Relaxed structures: Pm-3m VRh3(110) on F-43m YPtSb(110)

3 cells of VRh3(110) on 2 of YPtSb(110), with [1-11] along [001]; the film is strained by +0.6% and +0.6% in the plane and −0.1% along its normal. The learned potential PET-MAD placed the film on the substrate, for up to three pairs of terminations. DFT then relaxed up to 6 Å on each side of the interface, with the rest of the substrate held and the rest of the film rigid, and the same atoms of each slab alone.

The interface (20 Pt, 45 Rh, 20 Sb, 15 V and 20 Y atoms), relaxed in r2SCAN+rVV10:
120
Lattice="0 6.5655 0 -9.285 0 0 0 0 48" pbc="T T F"
Sb -6.965 6.561 6.586
Sb -2.322 6.561 6.586
Y -6.962 3.272 6.687
Y -2.319 3.272 6.687
Pt -9.283 4.957 6.881
Pt -4.64 4.957 6.881
Y -4.642 0.022 9.01
Y 0 0.022 9.01
Pt -6.966 1.679 8.99
Pt -2.324 1.679 8.99
Sb -4.643 3.266 9.016
Sb -0.001 3.266 9.016
Sb -6.964 0 11.328
Sb -2.321 0 11.328
Y -6.964 3.283 11.328
Y -2.321 3.283 11.328
Pt -4.643 4.924 11.328
Pt 0 4.924 11.328
Y -4.643 0 13.649
Y 0 0 13.649
Pt -6.964 1.641 13.649
Pt -2.321 1.641 13.649
Sb -4.643 3.283 13.649
Sb 0 3.283 13.649
Sb -6.964 0 15.97
Sb -2.321 0 15.97
Y -6.964 3.283 15.97
Y -2.321 3.283 15.97
Pt -4.643 4.924 15.97
Pt 0 4.924 15.97
Y -4.643 0 18.292
Y 0 0 18.292
Pt -6.964 1.641 18.292
Pt -2.321 1.641 18.292
Sb -4.643 3.283 18.292
Sb 0 3.283 18.292
Sb -6.964 0 20.613
Sb -2.321 0 20.613
Y -6.964 3.283 20.613
Y -2.321 3.283 20.613
Pt -4.643 4.924 20.613
Pt 0 4.924 20.613
Y -4.643 0 22.934
Y 0 0 22.934
Pt -6.964 1.641 22.934
Pt -2.321 1.641 22.934
Sb -4.643 3.283 22.934
Sb 0 3.283 22.934
Y -6.984 3.308 25.212
Pt -4.653 4.974 25.245
Pt -0.022 4.958 25.197
Sb -6.968 0.013 25.281
Sb -2.365 0.05 25.343
Y -2.328 3.312 25.259
Sb -9.251 3.2 27.441
Sb -4.684 3.208 27.4
Pt -6.979 1.588 27.484
Pt -2.462 1.724 27.699
Y -9.276 6.435 27.685
Y -4.62 6.386 27.861
Rh -3.711 4.157 29.602
Rh -0.637 1.956 29.687
Rh -5.379 2.064 29.652
Rh -8.419 4.263 29.654
Rh -6.985 6.441 29.668
Rh -2.163 6.37 29.661
V -2.921 1.936 30.752
V -6.109 4.272 30.798
V -9.195 6.383 30.91
Rh -4.557 6.39 30.928
Rh -7.62 2.058 31.021
Rh -1.453 4.197 30.992
Rh -5.28 2.009 32.274
Rh -0.665 2.02 32.291
Rh -8.418 4.213 32.296
Rh -3.768 4.219 32.273
Rh -6.845 6.398 32.278
Rh -2.241 6.404 32.282
V -7.618 2.034 33.536
V -1.459 4.202 33.525
V -4.542 6.396 33.537
Rh -2.992 2.028 33.601
Rh -6.085 4.21 33.579
Rh -9.184 6.401 33.602
Rh -5.313 2.024 34.903
Rh -0.671 2.024 34.903
Rh -8.408 4.212 34.903
Rh -3.766 4.213 34.903
Rh -6.861 6.401 34.903
Rh -2.218 6.401 34.903
Rh -7.636 2.024 36.233
V -2.992 2.023 36.234
V -6.087 4.212 36.234
Rh -1.446 4.212 36.233
V -9.182 6.4 36.234
Rh -4.541 6.401 36.233
Rh -5.317 2.02 37.561
Rh -0.668 2.027 37.561
Rh -8.412 4.208 37.561
Rh -3.763 4.215 37.561
Rh -6.858 6.404 37.561
Rh -2.222 6.397 37.561
V -7.636 2.024 38.891
Rh -2.994 2.022 38.871
Rh -6.089 4.211 38.871
V -1.446 4.212 38.891
Rh -9.184 6.399 38.871
V -4.54 6.401 38.891
Rh -5.305 2.034 40.277
Rh -0.681 2.008 40.276
Rh -8.4 4.223 40.277
Rh -3.776 4.197 40.276
Rh -6.871 6.385 40.276
Rh -2.21 6.411 40.277
V -2.993 2.023 41.275
V -6.088 4.211 41.275
V -9.183 6.4 41.275
Rh -7.636 2.021 41.419
Rh -1.446 4.209 41.419
Rh -4.541 6.397 41.419

The strained slab of Pm-3m VRh3(110) alone (45 Rh and 15 V atoms), relaxed in r2SCAN+rVV10:
60
Lattice="0 6.5655 0 -9.285 0 0 0 0 25.6" pbc="T T F"
Rh -0.753 2.041 6.939
Rh -5.334 2.132 6.939
Rh -3.848 4.229 6.939
Rh -8.429 4.321 6.939
Rh -6.943 6.418 6.939
Rh -2.239 6.509 6.939
V -3.043 2.087 8.097
V -6.138 4.276 8.097
V -9.233 6.464 8.097
Rh -7.686 2.087 8.221
Rh -1.496 4.275 8.221
Rh -4.591 6.464 8.221
Rh -5.369 2.086 9.513
Rh -0.718 2.088 9.513
Rh -8.464 4.275 9.513
Rh -3.813 4.277 9.513
Rh -6.908 6.465 9.513
Rh -2.274 6.463 9.513
V -7.686 2.087 10.794
Rh -3.043 2.087 10.834
Rh -6.138 4.276 10.834
V -1.496 4.276 10.794
Rh -9.233 6.464 10.834
V -4.59 6.464 10.794
Rh -5.364 2.088 12.139
Rh -0.722 2.088 12.138
Rh -8.459 4.276 12.139
Rh -3.817 4.277 12.138
Rh -6.912 6.465 12.138
Rh -2.269 6.465 12.139
Rh -7.687 2.088 13.469
V -3.043 2.087 13.469
V -6.138 4.276 13.469
Rh -1.497 4.276 13.469
V -9.233 6.464 13.469
Rh -4.592 6.465 13.469
Rh -5.368 2.084 14.796
Rh -0.72 2.091 14.796
Rh -8.463 4.272 14.796
Rh -3.814 4.279 14.796
Rh -6.91 6.468 14.796
Rh -2.273 6.461 14.796
V -7.687 2.088 16.127
Rh -3.045 2.086 16.107
Rh -6.14 4.275 16.107
V -1.497 4.276 16.127
Rh -9.235 6.463 16.107
V -4.592 6.465 16.127
Rh -5.356 2.098 17.513
Rh -0.732 2.072 17.511
Rh -8.451 4.287 17.513
Rh -3.827 4.261 17.511
Rh -6.922 6.449 17.511
Rh -2.261 6.475 17.513
V -3.044 2.087 18.51
V -6.139 4.275 18.51
V -9.234 6.464 18.51
Rh -7.687 2.084 18.654
Rh -1.497 4.273 18.654
Rh -4.592 6.462 18.654

The interface (20 Pt, 45 Rh, 20 Sb, 15 V and 20 Y atoms), relaxed in r2SCAN+rVV10:
120
Lattice="0 6.5655 0 -9.285 0 0 0 0 48" pbc="T T F"
Sb -6.965 6.561 6.613
Sb -2.322 6.561 6.613
Y -6.962 3.272 6.713
Y -2.319 3.272 6.713
Pt -9.283 4.957 6.908
Pt -4.64 4.957 6.908
Y -4.642 0.022 9.037
Y 0 0.022 9.037
Pt -6.966 1.679 9.017
Pt -2.324 1.679 9.017
Sb -4.643 3.266 9.043
Sb -0.001 3.266 9.043
Sb -6.964 0 11.355
Sb -2.321 0 11.355
Y -6.964 3.283 11.355
Y -2.321 3.283 11.355
Pt -4.643 4.924 11.355
Pt 0 4.924 11.355
Y -4.643 0 13.676
Y 0 0 13.676
Pt -6.964 1.641 13.676
Pt -2.321 1.641 13.676
Sb -4.643 3.283 13.676
Sb 0 3.283 13.676
Sb -6.964 0 15.997
Sb -2.321 0 15.997
Y -6.964 3.283 15.997
Y -2.321 3.283 15.997
Pt -4.643 4.924 15.997
Pt 0 4.924 15.997
Y -4.643 0 18.319
Y 0 0 18.319
Pt -6.964 1.641 18.319
Pt -2.321 1.641 18.319
Sb -4.643 3.283 18.319
Sb 0 3.283 18.319
Sb -6.964 0 20.64
Sb -2.321 0 20.64
Y -6.964 3.283 20.64
Y -2.321 3.283 20.64
Pt -4.643 4.924 20.64
Pt 0 4.924 20.64
Y -4.643 0 22.961
Y 0 0 22.961
Pt -6.964 1.641 22.961
Pt -2.321 1.641 22.961
Sb -4.643 3.283 22.961
Sb 0 3.283 22.961
Pt -4.633 4.874 25.205
Pt -0.024 4.943 25.192
Sb -6.932 6.489 25.224
Y -2.309 3.235 25.317
Sb -2.311 0.004 25.385
Y -7.021 3.195 25.362
Sb -4.666 3.255 27.438
Y -8.958 0.155 27.627
Sb -0.143 3.583 27.568
Y -4.675 6.407 27.719
Pt -2.466 1.71 27.959
Pt -7.077 2.268 28.227
Rh -3.357 4.21 29.499
Rh -0.285 2.035 29.677
Rh -6.584 6.428 29.672
V -8.028 4.287 29.785
V -1.976 6.36 29.817
V -4.992 2.051 29.888
Rh -2.624 1.993 30.834
Rh -5.745 4.246 30.843
Rh -8.921 6.371 30.822
Rh -4.191 6.397 30.821
Rh -7.316 2.021 30.95
Rh -1.16 4.225 30.927
Rh -4.969 2.023 32.273
V -0.344 2.036 32.293
Rh -8.076 4.227 32.261
V -3.423 4.21 32.26
V -6.547 6.409 32.299
Rh -1.896 6.412 32.275
Rh -7.298 2.034 33.595
Rh -2.654 2.044 33.572
Rh -5.745 4.227 33.57
Rh -1.108 4.225 33.574
Rh -8.845 6.424 33.569
Rh -4.21 6.409 33.579
V -4.978 2.038 34.914
Rh -0.336 2.038 34.913
V -8.073 4.226 34.914
Rh -3.431 4.226 34.913
Rh -6.526 6.415 34.913
V -1.883 6.415 34.914
Rh -7.299 2.038 36.244
Rh -2.656 2.038 36.245
Rh -5.751 4.226 36.245
Rh -1.109 4.227 36.244
Rh -8.846 6.415 36.245
Rh -4.204 6.415 36.244
Rh -4.979 2.036 37.537
Rh -8.074 4.224 37.537
Rh -1.884 6.413 37.537
V -0.333 2.037 37.593
V -3.428 4.226 37.593
V -6.523 6.414 37.593
Rh -7.304 2.032 38.868
Rh -2.652 2.041 38.868
Rh -5.747 4.229 38.868
Rh -1.113 4.22 38.868
Rh -8.842 6.418 38.868
Rh -4.208 6.409 38.868
Rh -0.336 2.035 40.161
Rh -3.431 4.224 40.161
Rh -6.526 6.412 40.161
V -4.974 2.038 40.285
V -8.069 4.227 40.285
V -1.879 6.415 40.285
Rh -2.686 1.992 41.438
Rh -7.271 2.072 41.437
Rh -5.781 4.181 41.438
Rh -1.081 4.261 41.437
Rh -8.876 6.369 41.438
Rh -4.176 6.449 41.437

The strained slab of Pm-3m VRh3(110) alone (45 Rh and 15 V atoms), relaxed in r2SCAN+rVV10:
60
Lattice="0 6.5655 0 -9.285 0 0 0 0 25.6" pbc="T T F"
Rh -0.334 2.045 6.937
Rh -3.429 4.234 6.937
Rh -6.524 6.422 6.937
V -4.976 2.046 7.092
V -8.071 4.234 7.092
V -1.881 6.423 7.092
Rh -2.666 2.033 8.05
Rh -7.287 2.057 8.05
Rh -5.761 4.222 8.05
Rh -1.097 4.245 8.05
Rh -8.856 6.41 8.05
Rh -4.192 6.434 8.05
Rh -4.977 2.045 9.46
V -0.333 2.045 9.467
Rh -8.072 4.233 9.46
V -3.428 4.234 9.467
V -6.523 6.422 9.467
Rh -1.882 6.422 9.46
Rh -7.298 2.044 10.8
Rh -2.655 2.046 10.801
Rh -5.75 4.235 10.801
Rh -1.108 4.233 10.8
Rh -8.845 6.423 10.801
Rh -4.203 6.421 10.8
V -4.976 2.045 12.131
Rh -0.334 2.045 12.13
V -8.071 4.233 12.131
Rh -3.429 4.234 12.13
Rh -6.524 6.422 12.13
V -1.881 6.422 12.131
Rh -7.297 2.046 13.461
Rh -2.654 2.045 13.462
Rh -5.749 4.234 13.462
Rh -1.107 4.234 13.461
Rh -8.844 6.422 13.462
Rh -4.202 6.423 13.461
Rh -4.977 2.043 14.754
V -0.331 2.045 14.809
Rh -8.072 4.232 14.754
V -3.426 4.233 14.809
V -6.521 6.422 14.809
Rh -1.882 6.42 14.754
Rh -7.302 2.039 16.085
Rh -2.65 2.048 16.085
Rh -5.745 4.236 16.085
Rh -1.111 4.228 16.085
Rh -8.84 6.425 16.085
Rh -4.207 6.416 16.085
Rh -0.334 2.042 17.378
Rh -3.429 4.231 17.378
Rh -6.524 6.419 17.378
V -4.972 2.046 17.502
V -8.067 4.234 17.502
V -1.877 6.423 17.502
Rh -2.684 1.999 18.655
Rh -7.269 2.079 18.654
Rh -5.779 4.188 18.655
Rh -1.079 4.268 18.654
Rh -8.874 6.376 18.655
Rh -4.174 6.456 18.654

The interface (20 Pt, 45 Rh, 20 Sb, 15 V and 20 Y atoms), relaxed in r2SCAN+rVV10:
120
Lattice="0 6.5655 0 -9.285 0 0 0 0 50.4" pbc="T T F"
Sb -6.965 6.561 7.629
Sb -2.322 6.561 7.629
Y -6.962 3.272 7.729
Y -2.319 3.272 7.729
Pt -9.283 4.957 7.924
Pt -4.64 4.957 7.924
Pt -6.966 1.679 10.033
Pt -2.324 1.679 10.033
Y -4.642 0.022 10.053
Y 0 0.022 10.053
Sb -4.643 3.266 10.059
Sb -0.001 3.266 10.059
Sb -6.964 0 12.371
Sb -2.321 0 12.371
Y -6.964 3.283 12.371
Y -2.321 3.283 12.371
Pt -4.643 4.924 12.371
Pt 0 4.924 12.371
Y -4.643 0 14.692
Y 0 0 14.692
Pt -6.964 1.641 14.692
Pt -2.321 1.641 14.692
Sb -4.643 3.283 14.692
Sb 0 3.283 14.692
Sb -6.964 0 17.013
Sb -2.321 0 17.013
Y -6.964 3.283 17.013
Y -2.321 3.283 17.013
Pt -4.643 4.924 17.013
Pt 0 4.924 17.013
Y -4.643 0 19.334
Y 0 0 19.334
Pt -6.964 1.641 19.334
Pt -2.321 1.641 19.334
Sb -4.643 3.283 19.334
Sb 0 3.283 19.334
Sb -6.964 0 21.656
Sb -2.321 0 21.656
Y -6.964 3.283 21.656
Y -2.321 3.283 21.656
Pt -4.643 4.924 21.656
Pt 0 4.924 21.656
Y -4.643 0 23.977
Y 0 0 23.977
Pt -6.964 1.641 23.977
Pt -2.321 1.641 23.977
Sb -4.643 3.283 23.977
Sb 0 3.283 23.977
Pt -4.656 4.957 26.235
Sb -2.307 0.019 26.341
Y -7.002 3.292 26.29
Y -2.32 3.311 26.293
Pt -0.017 4.958 26.277
Sb -6.976 6.551 26.301
Pt -7.17 1.527 28.446
Sb -4.639 3.266 28.472
Pt -2.326 1.585 28.627
Sb -0.065 3.235 28.573
Y -4.377 6.243 28.898
Y -0.022 6.429 28.88
Rh -2.344 4.083 29.805
Rh -7.226 4.33 29.771
Rh -5.388 1.643 30.302
Rh -8.02 2.095 31.075
V -3.106 2.159 31.116
Rh -4.878 4.271 31.09
V -6.705 6.333 31.145
Rh -1.891 6.517 31.07
V -0.243 4.301 31.25
Rh -8.851 6.491 32.335
Rh -4.26 6.558 32.314
Rh -1.023 2.13 32.422
Rh -7.274 4.322 32.438
Rh -2.624 4.401 32.438
Rh -5.824 2.227 32.641
Rh -3.419 2.154 33.735
V -4.945 4.36 33.722
V -1.93 6.523 33.72
V -8.042 2.133 33.774
Rh -0.321 4.333 33.782
Rh -6.522 6.518 33.759
Rh -5.719 2.12 35.144
Rh -1.115 2.147 35.097
Rh -7.287 4.33 35.094
Rh -2.645 4.336 35.074
Rh -8.839 6.524 35.062
Rh -4.175 6.519 35.056
Rh -8.06 2.145 36.411
V -3.417 2.145 36.411
Rh -4.965 4.333 36.411
V -0.322 4.334 36.411
V -6.512 6.522 36.411
Rh -1.87 6.522 36.411
Rh -5.737 2.141 37.711
Rh -1.095 2.143 37.734
Rh -7.285 4.331 37.734
Rh -2.642 4.33 37.711
Rh -8.832 6.518 37.711
Rh -4.19 6.52 37.734
Rh -3.418 2.144 39.022
Rh -0.323 4.332 39.022
Rh -6.513 6.521 39.022
V -8.067 2.158 39.102
V -4.972 4.346 39.102
V -1.877 6.535 39.102
Rh -5.764 2.182 40.327
Rh -2.668 4.371 40.327
Rh -8.858 6.559 40.327
Rh -1.095 2.144 40.423
Rh -7.285 4.332 40.423
Rh -4.19 6.521 40.423
V -3.396 2.117 41.556
V -0.301 4.306 41.556
V -6.491 6.494 41.556
Rh -8.03 2.106 41.665
Rh -4.935 4.295 41.665
Rh -1.84 6.483 41.665
Rh -5.33 1.57 42.795
Rh -2.236 3.759 42.795
Rh -8.425 5.947 42.795

The strained slab of Pm-3m VRh3(110) alone (45 Rh and 15 V atoms), relaxed in r2SCAN+rVV10:
60
Lattice="0 6.5655 0 -9.285 0 0 0 0 25.92" pbc="T T F"
Rh -5.453 1.701 6.559
Rh -1.686 2.971 6.637
Rh -7.596 4.842 6.567
Rh -8.056 2.25 7.697
Rh -5.028 4.294 7.712
Rh -1.861 0.015 7.751
V -3.49 2.144 7.834
V -0.27 4.387 7.84
V -6.513 6.552 7.815
Rh -2.669 4.364 8.934
Rh -4.238 6.541 8.915
Rh -8.783 6.558 8.902
Rh -1.044 2.133 9.048
Rh -5.788 2.184 9.075
Rh -7.276 4.344 9.083
V -8.081 2.195 10.304
Rh -3.422 2.172 10.328
V -4.962 4.353 10.296
Rh -0.351 4.383 10.339
V -1.881 6.555 10.28
Rh -6.517 6.551 10.368
Rh -2.659 4.367 11.638
Rh -8.855 6.555 11.636
Rh -5.728 2.175 11.678
Rh -1.114 2.182 11.674
Rh -7.308 4.369 11.688
Rh -4.186 6.554 11.651
Rh -8.073 2.182 12.981
V -3.429 2.182 12.981
Rh -4.978 4.371 12.981
V -0.334 4.371 12.981
V -6.524 6.559 12.981
Rh -1.883 6.559 12.981
Rh -5.75 2.178 14.281
Rh -1.107 2.18 14.304
Rh -7.297 4.368 14.304
Rh -2.655 4.367 14.281
Rh -8.845 6.556 14.281
Rh -4.202 6.557 14.304
Rh -3.43 2.181 15.592
Rh -0.335 4.369 15.592
Rh -6.525 6.558 15.592
V -1.889 0.006 15.672
V -8.079 2.195 15.672
V -4.984 4.383 15.672
Rh -8.871 0.031 16.897
Rh -5.776 2.22 16.897
Rh -2.681 4.408 16.897
Rh -1.107 2.181 16.993
Rh -7.298 4.37 16.993
Rh -4.202 6.558 16.993
V -3.408 2.154 18.126
V -0.313 4.343 18.126
V -6.503 6.531 18.126
Rh -8.042 2.143 18.235
Rh -4.947 4.332 18.235
Rh -1.852 6.52 18.235
Rh -5.343 1.607 19.364
Rh -2.248 3.796 19.364
Rh -8.438 5.984 19.364
